Relaxed surfaces of AlZn2Ga6Ni9 (R-3)

Miller indices refer to the conventional cell with roughly a = 7.0 Å, c = 14.9 Å. A slab's termination, or an adsorbate's site, needn't be the most stable one. Unless it was free, the lattice is the bulk crystal's, which may come from another functional.

A (11-26) slab (5 Al, 30 Ga, 45 Ni and 10 Zn atoms), relaxed in r2SCAN:
90
Lattice="9.5201 0 0 4.3295 11.0137 0 0 0 22.1976" pbc="T T F"
Ga 5.2 2.441 6.853
Zn 7.781 3.661 6.936
Ga 10.383 4.882 6.926
Ga 3.476 6.132 6.854
Zn 6.059 7.342 6.936
Ga 8.638 8.565 6.938
Ga 11.255 9.789 6.862
Al 9.519 0.001 6.989
Ga 2.586 1.218 6.958
Ni 4.777 0.005 7.148
Ni 10 2.454 7.147
Ni 3.044 3.678 7.13
Ni 8.312 6.152 7.126
Ni 10.841 7.351 7.136
Ni 7.289 1.172 7.18
Ni 5.518 4.838 7.169
Ni 3.828 8.555 7.181
Ni 6.526 9.825 7.161
Ga 8.67 1.845 9.019
Ga 6.94 5.506 8.97
Ni 11.681 5.53 9.047
Ga 5.219 9.191 9.038
Ni 1.27 0.604 9.142
Ga 6.018 0.575 9.124
Ni 3.922 1.843 9.083
Ni 6.472 3.043 9.097
Zn 1.745 3.066 9.093
Ga 4.275 4.27 9.113
Ni 9.074 4.287 9.112
Ni 4.772 6.738 9.078
Al 9.53 6.732 9.057
Ni 7.353 7.932 9.127
Ga 12.093 7.945 9.123
Ni 9.958 9.154 9.066
Zn 7.798 10.403 9.112
Ni 12.555 10.403 9.095
Ni 7.36 1.244 11.041
Ni 5.655 4.889 11.016
Ni 8.227 6.116 11.05
Ga 2.613 1.232 11.08
Al 5.191 2.446 11.099
Ni 9.951 2.446 11.099
Ga 7.768 3.66 11.117
Ga 10.419 4.899 11.057
Zn 3.465 6.122 11.089
Ga 6.038 7.323 11.123
Ni 10.773 7.32 11.124
Ni 3.937 8.586 11.074
Ga 8.673 8.583 11.074
Ni 6.484 9.79 11.148
Zn 11.246 9.784 11.109
Ga 13.812 11.007 11.141
Ni 4.726 0.003 11.182
Ni 3.022 3.648 11.156
Ni 1.307 0.605 13.085
Ga 6.106 0.623 13.085
Ni 3.909 1.849 13.101
Zn 8.636 1.826 13.105
Ni 6.459 3.049 13.114
Ga 4.363 4.318 13.073
Ni 9.112 4.289 13.056
Zn 6.912 5.503 13.086
Ni 11.676 5.503 13.102
Ni 4.753 6.752 13.132
Ni 7.358 7.974 13.071
Ga 12.138 7.961 13.075
Al 5.181 9.174 13.14
Ni 9.939 9.168 13.119
Ga 1.711 3.047 13.178
Ga 9.492 6.715 13.16
Ga 7.771 10.4 13.228
Ni 12.55 10.376 13.151
Ni 4.864 0.054 15.029
Ni 3.093 3.72 15.018
Ni 5.604 4.887 15.05
Ni 8.185 6.082 15.037
Ni 10.882 7.352 15.017
Ni 7.337 1.215 15.067
Ni 9.901 2.438 15.051
Ni 3.87 8.555 15.061
Ni 6.399 9.754 15.072
Ga 7.795 3.674 15.24
Al 10.382 4.891 15.209
Ga 9.518 0.01 15.272
Zn 2.6 1.231 15.262
Ga 5.181 2.451 15.345
Ga 3.456 6.118 15.336
Ga 6.073 7.341 15.26
Zn 8.652 8.564 15.262
Ga 11.234 9.774 15.343

A (11-26) slab with H added as an adsorbate (5 Al, 30 Ga, 1 H, 45 Ni and 10 Zn atoms), relaxed in r2SCAN with the first 54 atoms held:
91
Lattice="9.5201 0 0 4.3295 11.0137 0 0 0 22.1976" pbc="T T F"
Ga 5.2 2.441 5.603
Ga 3.476 6.132 5.604
Ga 11.255 9.789 5.612
Al 9.519 0.001 5.739
Ga 2.586 1.218 5.708
Zn 7.781 3.661 5.686
Ga 10.383 4.882 5.676
Zn 6.059 7.342 5.686
Ga 8.638 8.565 5.688
Ni 4.777 0.005 5.898
Ni 7.289 1.172 5.93
Ni 10 2.454 5.897
Ni 3.044 3.678 5.88
Ni 5.518 4.838 5.919
Ni 8.312 6.152 5.876
Ni 10.841 7.351 5.886
Ni 3.828 8.555 5.931
Ni 6.526 9.825 5.911
Ga 6.94 5.506 7.72
Ni 3.922 1.843 7.833
Ga 8.67 1.845 7.769
Ni 6.472 3.043 7.847
Zn 1.745 3.066 7.843
Ni 11.681 5.53 7.797
Ni 4.772 6.738 7.828
Al 9.53 6.732 7.807
Ga 5.219 9.191 7.788
Ni 9.958 9.154 7.816
Ni 12.555 10.403 7.845
Ni 1.27 0.604 7.892
Ga 6.018 0.575 7.874
Ga 4.275 4.27 7.863
Ni 9.074 4.287 7.862
Ni 7.353 7.932 7.877
Ga 12.093 7.945 7.873
Zn 7.798 10.403 7.862
Ga 2.613 1.232 9.83
Ni 7.36 1.244 9.791
Al 5.191 2.446 9.849
Ni 9.951 2.446 9.849
Ni 5.655 4.889 9.766
Ga 10.419 4.899 9.807
Zn 3.465 6.122 9.839
Ni 8.227 6.116 9.8
Ni 3.937 8.586 9.824
Ga 8.673 8.583 9.824
Ni 4.726 0.003 9.932
Ni 3.022 3.648 9.906
Ga 7.768 3.66 9.867
Ga 6.038 7.323 9.873
Ni 10.773 7.32 9.874
Ni 6.484 9.79 9.898
Zn 11.246 9.784 9.859
Ga 13.812 11.007 9.891
Ni 1.317 0.617 11.845
Ga 4.367 4.328 11.818
Ni 9.101 4.288 11.814
Zn 6.906 5.507 11.831
Ni 7.364 7.986 11.831
Ga 12.141 7.973 11.828
Ga 6.078 0.612 11.864
Zn 8.625 1.823 11.859
Ni 3.899 1.852 11.862
Ni 6.454 3.045 11.858
Ga 1.705 3.062 11.927
Ni 11.678 5.513 11.86
Ga 9.49 6.71 11.908
Ni 4.755 6.77 11.88
Al 5.195 9.193 11.916
Ni 9.924 9.164 11.881
Ga 7.771 10.407 11.914
Ni 12.546 10.382 11.898
Ni 4.75 0.01 13.839
Ni 7.31 1.204 13.823
Ni 9.885 2.454 13.798
Ni 3.1 3.746 13.763
Ni 5.603 4.898 13.797
Ni 8.175 6.071 13.785
Ni 10.882 7.35 13.763
Ni 3.88 8.574 13.816
Ni 6.511 9.822 13.862
Ga 0.009 0.018 14.003
Zn 2.566 1.305 14.03
Ga 7.779 3.671 13.99
Al 10.379 4.897 13.963
Ga 6.08 7.363 13.994
Zn 8.673 8.508 14.038
Ga 5.174 2.45 14.081
Ga 3.464 6.136 14.087
Ga 11.222 9.779 14.079
H 7.835 10.368 14.752

A (11-26) slab with H added as an adsorbate (5 Al, 30 Ga, 1 H, 45 Ni and 10 Zn atoms), relaxed in r2SCAN with the first 54 atoms held:
91
Lattice="9.5201 0 0 4.3295 11.0137 0 0 0 22.1976" pbc="T T F"
Ga 5.2 2.441 5.603
Ga 3.476 6.132 5.604
Ga 11.255 9.789 5.612
Al 9.519 0.001 5.739
Ga 2.586 1.218 5.708
Zn 7.781 3.661 5.686
Ga 10.383 4.882 5.676
Zn 6.059 7.342 5.686
Ga 8.638 8.565 5.688
Ni 4.777 0.005 5.898
Ni 7.289 1.172 5.93
Ni 10 2.454 5.897
Ni 3.044 3.678 5.88
Ni 5.518 4.838 5.919
Ni 8.312 6.152 5.876
Ni 10.841 7.351 5.886
Ni 3.828 8.555 5.931
Ni 6.526 9.825 5.911
Ga 6.94 5.506 7.72
Ni 3.922 1.843 7.833
Ga 8.67 1.845 7.769
Ni 6.472 3.043 7.847
Zn 1.745 3.066 7.843
Ni 11.681 5.53 7.797
Ni 4.772 6.738 7.828
Al 9.53 6.732 7.807
Ga 5.219 9.191 7.788
Ni 9.958 9.154 7.816
Ni 12.555 10.403 7.845
Ni 1.27 0.604 7.892
Ga 6.018 0.575 7.874
Ga 4.275 4.27 7.863
Ni 9.074 4.287 7.862
Ni 7.353 7.932 7.877
Ga 12.093 7.945 7.873
Zn 7.798 10.403 7.862
Ga 2.613 1.232 9.83
Ni 7.36 1.244 9.791
Al 5.191 2.446 9.849
Ni 9.951 2.446 9.849
Ni 5.655 4.889 9.766
Ga 10.419 4.899 9.807
Zn 3.465 6.122 9.839
Ni 8.227 6.116 9.8
Ni 3.937 8.586 9.824
Ga 8.673 8.583 9.824
Ni 4.726 0.003 9.932
Ni 3.022 3.648 9.906
Ga 7.768 3.66 9.867
Ga 6.038 7.323 9.873
Ni 10.773 7.32 9.874
Ni 6.484 9.79 9.898
Zn 11.246 9.784 9.859
Ga 13.812 11.007 9.891
Ni 1.296 0.612 11.834
Ga 6.118 0.629 11.834
Zn 8.627 1.834 11.842
Ga 4.366 4.324 11.821
Ni 9.105 4.295 11.811
Zn 6.911 5.519 11.836
Ni 11.674 5.504 11.85
Ga 12.116 7.958 11.812
Ni 3.923 1.853 11.851
Ga 1.716 3.053 11.919
Ni 6.465 3.058 11.867
Ga 9.481 6.727 11.903
Ni 4.742 6.761 11.889
Ni 7.338 8.02 11.86
Al 5.169 9.181 11.886
Ni 9.935 9.184 11.877
Ni 12.555 10.37 11.922
Ga 7.766 10.419 11.994
Ni 4.892 0.068 13.775
Ni 7.357 1.216 13.831
Ni 9.899 2.456 13.774
Ni 3.099 3.712 13.765
Ni 5.609 4.88 13.8
Ni 8.201 6.087 13.792
Ni 10.864 7.342 13.769
Ni 3.828 8.513 13.782
Ni 6.382 9.73 13.872
Ga 9.525 0.042 13.998
Zn 2.615 1.239 13.986
Ga 7.797 3.681 13.996
Al 10.389 4.891 13.957
Ga 6.078 7.308 13.985
Zn 8.66 8.573 14.023
Ga 5.2 2.455 14.099
Ga 3.447 6.1 14.089
Ga 11.237 9.77 14.104
H 5.71 10.27 15.132

A (11-26) slab with CH3 added as an adsorbate (5 Al, 1 C, 30 Ga, 3 H, 45 Ni and 10 Zn atoms), relaxed in r2SCAN with the first 54 atoms held:
94
Lattice="9.5201 0 0 4.3295 11.0137 0 0 0 22.1976" pbc="T T F"
Ga 5.2 2.441 5.603
Ga 3.476 6.132 5.604
Ga 11.255 9.789 5.612
Al 9.519 0.001 5.739
Ga 2.586 1.218 5.708
Zn 7.781 3.661 5.686
Ga 10.383 4.882 5.676
Zn 6.059 7.342 5.686
Ga 8.638 8.565 5.688
Ni 4.777 0.005 5.898
Ni 7.289 1.172 5.93
Ni 10 2.454 5.897
Ni 3.044 3.678 5.88
Ni 5.518 4.838 5.919
Ni 8.312 6.152 5.876
Ni 10.841 7.351 5.886
Ni 3.828 8.555 5.931
Ni 6.526 9.825 5.911
Ga 6.94 5.506 7.72
Ni 3.922 1.843 7.833
Ga 8.67 1.845 7.769
Ni 6.472 3.043 7.847
Zn 1.745 3.066 7.843
Ni 11.681 5.53 7.797
Ni 4.772 6.738 7.828
Al 9.53 6.732 7.807
Ga 5.219 9.191 7.788
Ni 9.958 9.154 7.816
Ni 12.555 10.403 7.845
Ni 1.27 0.604 7.892
Ga 6.018 0.575 7.874
Ga 4.275 4.27 7.863
Ni 9.074 4.287 7.862
Ni 7.353 7.932 7.877
Ga 12.093 7.945 7.873
Zn 7.798 10.403 7.862
Ga 2.613 1.232 9.83
Ni 7.36 1.244 9.791
Al 5.191 2.446 9.849
Ni 9.951 2.446 9.849
Ni 5.655 4.889 9.766
Ga 10.419 4.899 9.807
Zn 3.465 6.122 9.839
Ni 8.227 6.116 9.8
Ni 3.937 8.586 9.824
Ga 8.673 8.583 9.824
Ni 4.726 0.003 9.932
Ni 3.022 3.648 9.906
Ga 7.768 3.66 9.867
Ga 6.038 7.323 9.873
Ni 10.773 7.32 9.874
Ni 6.484 9.79 9.898
Zn 11.246 9.784 9.859
Ga 13.812 11.007 9.891
Ni 1.298 0.588 11.841
Ga 6.115 0.611 11.824
Zn 8.629 1.812 11.842
Ni 6.457 3.044 11.847
Ga 4.374 4.321 11.812
Ni 9.133 4.279 11.828
Ni 7.372 7.961 11.833
Ni 3.925 1.848 11.856
Ga 1.725 3.018 11.915
Zn 6.948 5.506 11.881
Ni 11.661 5.488 11.882
Ni 4.763 6.746 11.863
Ga 9.493 6.699 11.9
Ga 12.121 7.937 11.865
Ni 9.948 9.142 11.88
Al 5.179 9.16 11.883
Ni 12.552 10.358 11.894
Ga 7.769 10.407 11.967
Ni 4.874 0.079 13.772
Ni 7.335 1.195 13.813
Ni 9.894 2.413 13.779
Ni 3.105 3.71 13.752
Ni 5.612 4.862 13.799
Ni 3.886 8.549 13.818
Ni 6.376 9.763 13.816
Ga 7.785 3.646 13.93
Ni 8.24 6.128 13.888
Ni 10.824 7.337 13.852
Zn 8.604 8.673 13.945
Ga 9.505 0 14.026
Zn 2.599 1.229 14.009
Al 10.412 4.816 13.954
Ga 3.491 6.11 14.031
Ga 6.07 7.333 13.99
Ga 5.191 2.453 14.102
Ga 11.242 9.772 14.074
C 9.76 6.147 15.496
H 8.715 6.302 15.831
H 10.317 7.049 15.812
H 10.137 5.345 16.149

A (11-26) slab with CH3 added as an adsorbate (5 Al, 1 C, 30 Ga, 3 H, 45 Ni and 10 Zn atoms), relaxed in r2SCAN with the first 54 atoms held:
94
Lattice="9.5201 0 0 4.3295 11.0137 0 0 0 22.1976" pbc="T T F"
Ga 5.2 2.441 5.603
Ga 3.476 6.132 5.604
Ga 11.255 9.789 5.612
Al 9.519 0.001 5.739
Ga 2.586 1.218 5.708
Zn 7.781 3.661 5.686
Ga 10.383 4.882 5.676
Zn 6.059 7.342 5.686
Ga 8.638 8.565 5.688
Ni 4.777 0.005 5.898
Ni 7.289 1.172 5.93
Ni 10 2.454 5.897
Ni 3.044 3.678 5.88
Ni 5.518 4.838 5.919
Ni 8.312 6.152 5.876
Ni 10.841 7.351 5.886
Ni 3.828 8.555 5.931
Ni 6.526 9.825 5.911
Ga 6.94 5.506 7.72
Ni 3.922 1.843 7.833
Ga 8.67 1.845 7.769
Ni 6.472 3.043 7.847
Zn 1.745 3.066 7.843
Ni 11.681 5.53 7.797
Ni 4.772 6.738 7.828
Al 9.53 6.732 7.807
Ga 5.219 9.191 7.788
Ni 9.958 9.154 7.816
Ni 12.555 10.403 7.845
Ni 1.27 0.604 7.892
Ga 6.018 0.575 7.874
Ga 4.275 4.27 7.863
Ni 9.074 4.287 7.862
Ni 7.353 7.932 7.877
Ga 12.093 7.945 7.873
Zn 7.798 10.403 7.862
Ga 2.613 1.232 9.83
Ni 7.36 1.244 9.791
Al 5.191 2.446 9.849
Ni 9.951 2.446 9.849
Ni 5.655 4.889 9.766
Ga 10.419 4.899 9.807
Zn 3.465 6.122 9.839
Ni 8.227 6.116 9.8
Ni 3.937 8.586 9.824
Ga 8.673 8.583 9.824
Ni 4.726 0.003 9.932
Ni 3.022 3.648 9.906
Ga 7.768 3.66 9.867
Ga 6.038 7.323 9.873
Ni 10.773 7.32 9.874
Ni 6.484 9.79 9.898
Zn 11.246 9.784 9.859
Ga 13.812 11.007 9.891
Ni 1.3 0.63 11.846
Ga 6.104 0.639 11.828
Ni 6.444 3.057 11.845
Ni 9.117 4.317 11.829
Zn 6.894 5.505 11.826
Ni 7.34 7.979 11.828
Ga 12.143 7.977 11.815
Ni 3.893 1.869 11.863
Zn 8.656 1.86 11.902
Ga 1.7 3.062 11.914
Ga 4.33 4.316 11.86
Ni 11.655 5.508 11.882
Ga 9.479 6.747 11.896
Ni 4.751 6.761 11.869
Al 5.17 9.188 11.879
Ni 9.944 9.185 11.875
Ni 12.543 10.398 11.892
Ga 7.77 10.396 11.967
Ni 4.877 0.05 13.772
Ni 7.314 1.225 13.819
Ni 3.034 3.693 13.848
Ni 5.588 4.908 13.803
Ni 8.166 6.099 13.764
Ni 10.88 7.378 13.753
Ni 3.873 8.586 13.806
Ni 6.382 9.737 13.816
Zn 2.644 1.137 13.945
Ni 9.979 2.47 13.901
Ga 7.761 3.685 13.931
Ga 9.508 0.027 13.999
Al 10.341 4.968 13.952
Ga 3.464 6.156 14.028
Ga 6.058 7.343 14.014
Zn 8.645 8.573 14.009
Ga 5.178 2.463 14.08
Ga 11.243 9.788 14.098
C 1.425 3.626 15.509
H 2.475 3.501 15.829
H 10.403 2.727 15.86
H 10.555 4.444 16.132

A (11-26) slab with CH3 added as an adsorbate (5 Al, 1 C, 30 Ga, 3 H, 45 Ni and 10 Zn atoms), relaxed in r2SCAN with the first 54 atoms held:
94
Lattice="9.5201 0 0 4.3295 11.0137 0 0 0 22.1976" pbc="T T F"
Ga 5.2 2.441 5.603
Ga 3.476 6.132 5.604
Ga 11.255 9.789 5.612
Al 9.519 0.001 5.739
Ga 2.586 1.218 5.708
Zn 7.781 3.661 5.686
Ga 10.383 4.882 5.676
Zn 6.059 7.342 5.686
Ga 8.638 8.565 5.688
Ni 4.777 0.005 5.898
Ni 7.289 1.172 5.93
Ni 10 2.454 5.897
Ni 3.044 3.678 5.88
Ni 5.518 4.838 5.919
Ni 8.312 6.152 5.876
Ni 10.841 7.351 5.886
Ni 3.828 8.555 5.931
Ni 6.526 9.825 5.911
Ga 6.94 5.506 7.72
Ni 3.922 1.843 7.833
Ga 8.67 1.845 7.769
Ni 6.472 3.043 7.847
Zn 1.745 3.066 7.843
Ni 11.681 5.53 7.797
Ni 4.772 6.738 7.828
Al 9.53 6.732 7.807
Ga 5.219 9.191 7.788
Ni 9.958 9.154 7.816
Ni 12.555 10.403 7.845
Ni 1.27 0.604 7.892
Ga 6.018 0.575 7.874
Ga 4.275 4.27 7.863
Ni 9.074 4.287 7.862
Ni 7.353 7.932 7.877
Ga 12.093 7.945 7.873
Zn 7.798 10.403 7.862
Ga 2.613 1.232 9.83
Ni 7.36 1.244 9.791
Al 5.191 2.446 9.849
Ni 9.951 2.446 9.849
Ni 5.655 4.889 9.766
Ga 10.419 4.899 9.807
Zn 3.465 6.122 9.839
Ni 8.227 6.116 9.8
Ni 3.937 8.586 9.824
Ga 8.673 8.583 9.824
Ni 4.726 0.003 9.932
Ni 3.022 3.648 9.906
Ga 7.768 3.66 9.867
Ga 6.038 7.323 9.873
Ni 10.773 7.32 9.874
Ni 6.484 9.79 9.898
Zn 11.246 9.784 9.859
Ga 13.812 11.007 9.891
Ni 1.325 0.603 11.848
Zn 8.627 1.813 11.85
Ga 4.373 4.321 11.811
Ni 9.096 4.275 11.815
Zn 6.901 5.49 11.822
Ni 7.375 7.965 11.823
Ga 12.15 7.97 11.819
Ga 6.063 0.588 11.895
Ni 3.911 1.838 11.864
Ni 6.456 3.026 11.856
Ga 1.705 3.064 11.924
Ni 2.17 5.511 11.859
Ga 9.497 6.693 11.903
Ni 4.756 6.767 11.868
Ni 9.927 9.142 11.877
Al 5.22 9.193 11.942
Ga 7.779 10.392 11.946
Ni 12.554 10.377 11.887
Ni 10.888 7.347 13.749
Ni 7.327 1.206 13.821
Ni 9.861 2.462 13.792
Ni 3.112 3.767 13.759
Ni 5.599 4.889 13.794
Ni 8.167 6.061 13.768
Ni 3.879 8.56 13.813
Ni 4.712 0.012 13.914
Ni 6.527 9.863 13.934
Ga 9.522 0.018 13.99
Zn 2.541 1.363 13.959
Ga 7.768 3.671 13.997
Al 10.378 4.897 13.953
Ga 6.071 7.348 13.955
Zn 8.673 8.495 14.011
Ga 11.24 9.777 14.035
Ga 5.18 2.452 14.066
Ga 3.466 6.141 14.096
C 7.987 9.975 15.575
H 6.956 10.109 15.947
H 8.554 10.848 15.937
H 8.387 9.116 16.13

A (10-10) slab (5 Al, 30 Ga, 45 Ni and 10 Zn atoms), relaxed in r2SCAN:
90
Lattice="7.0295 0 0 0 14.9235 0 0 0 22.1433" pbc="T T F"
Zn 7.029 0.008 6.897
Ga 2.317 1.641 6.867
Ga 4.711 3.335 6.9
Al 0.005 4.977 6.95
Ga 2.33 6.619 6.899
Ga 4.711 8.314 6.887
Zn 7.024 9.94 6.895
Ga 2.308 11.582 6.88
Ga 4.711 13.281 6.862
Ni 4.627 0.833 7.096
Ni 2.367 4.134 7.12
Ni 4.679 5.822 7.126
Ni 2.395 9.107 7.117
Ni 4.627 10.791 7.111
Ni 2.391 14.084 7.097
Ni 0.031 2.524 7.156
Ni 7.006 7.428 7.162
Ni 7.023 12.434 7.151
Al 3.513 0 9.025
Ga 5.856 1.618 9.012
Ga 1.185 8.326 9.025
Ga 5.833 11.565 9.023
Ga 1.172 13.308 9.021
Ni 5.838 14.067 9.048
Ni 1.19 0.868 9.057
Ni 3.509 2.466 9.087
Ga 1.194 3.369 9.064
Ni 5.873 4.107 9.063
Zn 3.521 4.971 9.08
Ni 1.172 5.84 9.063
Ga 5.849 6.582 9.073
Ni 3.525 7.46 9.092
Ni 5.867 9.086 9.079
Zn 3.511 9.952 9.08
Ni 1.149 10.801 9.07
Ni 3.512 12.458 9.079
Ni 4.688 0.876 11.026
Ni 2.341 14.047 11.029
Ga 2.339 1.606 11.079
Ni 0 2.487 11.072
Ga 4.691 3.368 11.064
Ni 2.341 4.099 11.117
Zn 0.002 4.978 11.086
Ni 4.689 5.851 11.114
Ga 2.338 6.58 11.075
Ni 0.003 7.486 11.086
Ga 4.68 8.345 11.083
Ni 2.303 9.066 11.069
Al 0 9.949 11.072
Ni 4.726 10.832 11.074
Ga 2.35 11.553 11.06
Ni 7.026 12.412 11.057
Ga 4.691 13.318 11.068
Zn 7.027 14.92 11.057
Zn 3.508 0.004 13.063
Ni 1.156 0.867 13.08
Ga 5.835 1.606 13.08
Ni 3.521 2.508 13.057
Ga 1.174 3.356 13.131
Ni 5.839 4.106 13.087
Al 3.517 4.975 13.118
Ni 1.192 5.831 13.096
Ga 5.857 6.59 13.123
Ni 3.518 7.44 13.064
Ga 1.196 8.333 13.12
Ni 5.881 9.097 13.074
Zn 3.518 9.946 13.063
Ni 1.162 10.812 13.065
Ga 5.845 11.572 13.118
Ni 3.505 12.438 13.052
Ga 1.181 13.316 13.07
Ni 5.857 14.058 13.081
Ni 4.662 0.841 15.023
Ni 6.998 2.45 14.988
Ni 2.403 4.141 15.048
Ni 4.638 5.814 15.046
Ni 0.007 7.464 14.992
Ni 2.403 9.107 15.032
Ni 4.635 10.791 15.027
Ni 0.023 12.47 14.981
Ni 2.35 14.076 15.017
Ga 2.319 1.64 15.244
Zn 0.001 4.967 15.246
Zn 0.005 9.958 15.248
Ga 4.7 13.279 15.244
Al 7.024 14.921 15.194
Ga 4.713 3.334 15.276
Ga 2.319 6.617 15.282
Ga 4.721 8.316 15.263
Ga 2.318 11.584 15.257

A (10-10) slab with H added as an adsorbate (5 Al, 30 Ga, 1 H, 45 Ni and 10 Zn atoms), relaxed in r2SCAN with the first 54 atoms held:
91
Lattice="7.0295 0 0 0 14.9235 0 0 0 22.1433" pbc="T T F"
Zn 7.029 0.008 5.647
Ga 2.317 1.641 5.617
Ga 4.711 3.335 5.65
Ga 2.33 6.619 5.649
Ga 4.711 8.314 5.637
Zn 7.024 9.94 5.645
Ga 2.308 11.582 5.63
Ga 4.711 13.281 5.612
Al 0.005 4.977 5.7
Ni 4.627 0.833 5.846
Ni 2.391 14.084 5.847
Ni 0.031 2.524 5.906
Ni 2.367 4.134 5.87
Ni 4.679 5.822 5.876
Ni 7.006 7.428 5.912
Ni 2.395 9.107 5.867
Ni 4.627 10.791 5.861
Ni 7.023 12.434 5.901
Al 3.513 0 7.775
Ni 1.19 0.868 7.807
Ga 5.856 1.618 7.762
Ni 3.509 2.466 7.837
Ga 1.194 3.369 7.814
Ni 5.873 4.107 7.813
Zn 3.521 4.971 7.83
Ni 1.172 5.84 7.813
Ga 5.849 6.582 7.823
Ni 3.525 7.46 7.842
Ga 1.185 8.326 7.775
Ni 5.867 9.086 7.829
Zn 3.511 9.952 7.83
Ni 1.149 10.801 7.82
Ga 5.833 11.565 7.773
Ni 3.512 12.458 7.829
Ga 1.172 13.308 7.771
Ni 5.838 14.067 7.798
Ni 4.688 0.876 9.776
Ga 2.339 1.606 9.829
Ni 0 2.487 9.822
Ga 4.691 3.368 9.814
Zn 0.002 4.978 9.836
Ga 2.338 6.58 9.825
Ni 0.003 7.486 9.836
Ga 4.68 8.345 9.833
Ni 2.303 9.066 9.819
Al 0 9.949 9.822
Ni 4.726 10.832 9.824
Ga 2.35 11.553 9.81
Ni 7.026 12.412 9.807
Ga 4.691 13.318 9.818
Ni 2.341 14.047 9.779
Zn 7.027 14.92 9.807
Ni 2.341 4.099 9.867
Ni 4.689 5.851 9.864
Zn 3.5 0.005 11.82
Ni 1.156 0.854 11.835
Ga 5.84 1.598 11.824
Ni 3.525 2.505 11.813
Ni 5.839 4.1 11.834
Ni 3.525 7.447 11.819
Ni 5.908 9.093 11.824
Zn 3.553 9.958 11.841
Ni 1.164 10.801 11.818
Ga 5.852 11.563 11.828
Ni 3.513 12.435 11.821
Ga 1.165 13.291 11.849
Ni 5.856 14.036 11.844
Ga 1.175 3.35 11.878
Al 3.517 4.976 11.869
Ni 1.189 5.83 11.851
Ga 5.856 6.584 11.869
Ga 1.216 8.328 11.876
Ni 6.996 2.455 13.736
Ni 0.008 7.442 13.735
Ni 4.658 0.895 13.78
Ni 2.398 4.14 13.799
Ni 4.633 5.814 13.798
Ni 2.444 9.113 13.79
Ni 4.718 10.874 13.841
Ni 6.945 12.427 13.789
Ni 2.306 14.081 13.782
Al 7.002 0.001 13.938
Ga 2.303 1.644 13.993
Ga 4.713 3.356 14.029
Zn 7.028 4.96 13.994
Ga 2.324 6.617 14.025
Ga 4.743 8.322 13.995
Zn 0.069 9.895 14.008
Ga 2.322 11.585 13.983
Ga 4.633 13.375 13.959
H 6.056 11.338 14.729

A (10-10) slab with H added as an adsorbate (5 Al, 30 Ga, 1 H, 45 Ni and 10 Zn atoms), relaxed in r2SCAN with the first 54 atoms held:
91
Lattice="7.0295 0 0 0 14.9235 0 0 0 22.1433" pbc="T T F"
Zn 7.029 0.008 5.647
Ga 2.317 1.641 5.617
Ga 4.711 3.335 5.65
Ga 2.33 6.619 5.649
Ga 4.711 8.314 5.637
Zn 7.024 9.94 5.645
Ga 2.308 11.582 5.63
Ga 4.711 13.281 5.612
Al 0.005 4.977 5.7
Ni 4.627 0.833 5.846
Ni 2.391 14.084 5.847
Ni 0.031 2.524 5.906
Ni 2.367 4.134 5.87
Ni 4.679 5.822 5.876
Ni 7.006 7.428 5.912
Ni 2.395 9.107 5.867
Ni 4.627 10.791 5.861
Ni 7.023 12.434 5.901
Al 3.513 0 7.775
Ni 1.19 0.868 7.807
Ga 5.856 1.618 7.762
Ni 3.509 2.466 7.837
Ga 1.194 3.369 7.814
Ni 5.873 4.107 7.813
Zn 3.521 4.971 7.83
Ni 1.172 5.84 7.813
Ga 5.849 6.582 7.823
Ni 3.525 7.46 7.842
Ga 1.185 8.326 7.775
Ni 5.867 9.086 7.829
Zn 3.511 9.952 7.83
Ni 1.149 10.801 7.82
Ga 5.833 11.565 7.773
Ni 3.512 12.458 7.829
Ga 1.172 13.308 7.771
Ni 5.838 14.067 7.798
Ni 4.688 0.876 9.776
Ga 2.339 1.606 9.829
Ni 0 2.487 9.822
Ga 4.691 3.368 9.814
Zn 0.002 4.978 9.836
Ga 2.338 6.58 9.825
Ni 0.003 7.486 9.836
Ga 4.68 8.345 9.833
Ni 2.303 9.066 9.819
Al 0 9.949 9.822
Ni 4.726 10.832 9.824
Ga 2.35 11.553 9.81
Ni 7.026 12.412 9.807
Ga 4.691 13.318 9.818
Ni 2.341 14.047 9.779
Zn 7.027 14.92 9.807
Ni 2.341 4.099 9.867
Ni 4.689 5.851 9.864
Ni 1.138 0.865 11.837
Ga 5.818 1.614 11.83
Ni 3.515 2.5 11.811
Ni 5.842 4.105 11.844
Ni 1.193 5.835 11.844
Ni 3.518 7.44 11.819
Ni 5.881 9.104 11.827
Zn 3.523 9.942 11.818
Ni 1.158 10.835 11.827
Ni 3.492 12.439 11.82
Ga 1.178 13.323 11.791
Ni 5.864 14.063 11.839
Zn 3.488 14.915 11.836
Ga 1.176 3.36 11.878
Al 3.518 4.972 11.869
Ga 5.859 6.593 11.871
Ga 1.194 8.34 11.864
Ga 5.851 11.587 11.889
Ni 7.002 2.472 13.735
Ni 0.016 7.46 13.742
Ni 4.632 0.84 13.785
Ni 2.407 4.139 13.801
Ni 4.644 5.809 13.797
Ni 2.411 9.051 13.788
Ni 4.672 10.769 13.789
Ni 0.095 12.502 13.776
Ni 2.296 14.02 13.825
Al 6.969 0.055 13.909
Ga 2.305 1.639 13.983
Ga 4.71 3.334 14.024
Zn 0.004 4.972 13.996
Ga 2.322 6.593 14.034
Ga 4.738 8.302 14.013
Zn 0.031 9.953 13.994
Ga 2.373 11.495 13.961
Ga 4.693 13.273 13.979
H 0.961 13.58 14.741
